Relaxed surfaces of LiNa23Ge2Si9O36 (P1)

Miller indices refer to the conventional cell with roughly a = 10.7 Å, b = 6.1 Å, c = 14.7 Å, alpha = 90.0°, beta = 88.4°, gamma = 89.6°. A slab's termination, or an adsorbate's site, needn't be the most stable one. Unless it was free, the lattice is the bulk crystal's, which may come from another functional.

A (100) slab (2 Ge, 1 Li, 23 Na, 36 O and 9 Si atoms), relaxed in r2SCAN with the first 26 atoms held:
71
Lattice="6.0611 0 0 0.2105 14.5603 0 0 0 24.212" pbc="T T F"
Ge 0.58 0.257 9.91
O 5.846 1.79 10.724
O 4.348 7.174 10.744
O 4.352 1.99 10.789
O 1.795 4.633 10.943
O 4.334 11.936 10.941
Na 4.111 4.82 11.033
O 1.792 9.653 10.99
O 1.818 14.355 11.2
Na 4.07 9.704 11.273
Na 4.039 14.335 11.34
Na 2.066 2.342 11.438
Na 2.137 7.363 11.35
Na 2.104 12.047 11.476
Na 5.171 2.293 12.943
Na 5.178 7.269 12.926
Na 1.029 4.793 13.132
Na 5.223 12.017 13.108
O 4.795 4.662 13.174
Na 1.099 9.667 13.217
O 4.863 9.568 13.415
O 4.928 14.293 13.383
Na 1.135 14.456 13.367
O 1.303 2.27 13.518
O 1.348 7.158 13.507
O 1.446 11.966 13.689
Na 4.24 5.285 7.45
Na 1.541 2.651 7.516
O 5.513 3.526 7.794
Na 4.089 9.776 7.818
Na 2.193 7.456 7.903
O 2.144 4.863 8.022
O 4.481 7.395 8.034
Na 2.257 12.708 8.118
O 4.32 11.902 8.226
O 1.884 9.617 8.266
O 1.39 0.664 8.463
O 5.562 4.309 9.083
Li 4.967 2.475 9.165
Ge 1.152 5.064 9.402
Si 5.213 7.567 9.447
O 0.654 6.795 9.516
O 5.633 9.174 9.59
Si 1.063 9.954 9.583
O 0.605 11.582 9.584
Si 5.104 12.241 9.556
O 5.411 13.882 9.591
Si 4.147 4.936 14.619
O 3.691 6.559 14.679
Si 4.064 0.071 14.803
O 3.626 1.699 14.759
Si 2.178 2.532 14.836
O 2.681 4.14 14.777
Si 2.229 7.365 14.836
Si 4.188 9.777 14.85
O 2.71 8.983 14.896
O 3.756 11.403 14.952
Si 2.303 12.224 15.017
O 2.807 13.841 14.994
O 5.098 4.676 15.881
O 5.098 9.456 16.124
O 5.222 14.435 16.081
O 1.445 2.301 16.241
O 1.507 7.047 16.226
Na 5.249 2.391 16.276
Na 5.309 7.149 16.277
O 1.551 11.975 16.407
Na 5.373 12.107 16.443
Na 1.225 4.773 16.489
Na 1.244 9.615 16.592
Na 1.352 14.556 16.643

A (100) slab (2 Ge, 1 Li, 23 Na, 36 O and 9 Si atoms), relaxed in r2SCAN with the first 23 atoms held:
71
Lattice="6.0611 0 0 0.2105 14.5603 0 0 0 23.9817" pbc="T T F"
O 4.888 5.055 10.363
O 4.845 0.293 10.56
O 4.88 9.778 10.614
O 1.346 2.633 10.691
O 1.405 7.381 10.715
Na 5.145 2.703 10.804
Na 5.194 7.517 10.855
O 1.397 12.381 10.906
Na 1.006 5.058 11.082
Na 1.028 10.019 11.183
Na 5.12 12.59 11.224
Na 0.937 0.303 11.286
Na 4.185 5.244 12.505
Na 1.795 2.702 12.812
Na 4.115 9.764 12.79
Na 2.181 7.485 12.856
O 5.617 3.561 12.957
Na 2.209 12.305 13.044
O 2.104 4.954 13.14
O 4.532 7.383 13.112
O 1.844 9.715 13.335
O 4.406 11.903 13.29
O 1.319 0.694 13.533
Na 4.931 2.705 7.461
Na 4.99 7.69 7.498
O 4.669 5.047 7.662
Na 0.862 5.188 7.7
Na 5.069 12.42 7.714
Na 0.963 10.065 7.807
O 4.607 0.128 7.851
Na 0.811 0.264 7.862
O 4.752 9.981 7.906
O 1.076 2.621 7.998
O 1.124 7.546 8.022
O 1.248 12.349 8.193
Si 3.969 5.314 9.071
O 3.523 6.938 9.13
O 3.476 2.086 9.179
O 2.502 4.511 9.217
Si 3.925 0.457 9.261
Si 2.019 2.889 9.259
Si 2.065 7.74 9.301
Si 4.02 10.161 9.32
O 2.54 9.36 9.358
O 3.584 11.778 9.462
Si 2.136 12.619 9.495
O 2.662 14.223 9.454
O 5.557 4.361 14.224
Li 5.074 2.473 14.314
Ge 1.147 5.118 14.544
Si 5.197 7.566 14.556
O 0.652 6.838 14.667
O 5.628 9.177 14.696
Si 1.047 9.965 14.701
O 0.583 11.583 14.743
Si 5.099 12.262 14.675
O 5.438 13.892 14.718
Ge 0.607 0.281 15.033
O 4.285 7.164 15.813
O 5.86 1.798 15.877
O 4.371 2.029 15.943
Na 4.101 4.838 15.95
O 1.836 4.636 16.043
O 4.265 11.974 16.021
O 1.829 9.669 16.072
Na 4.064 9.741 16.244
Na 2.108 7.42 16.334
O 1.847 14.411 16.342
Na 4.049 14.371 16.378
Na 2.041 12.072 16.472
Na 1.971 2.401 16.553
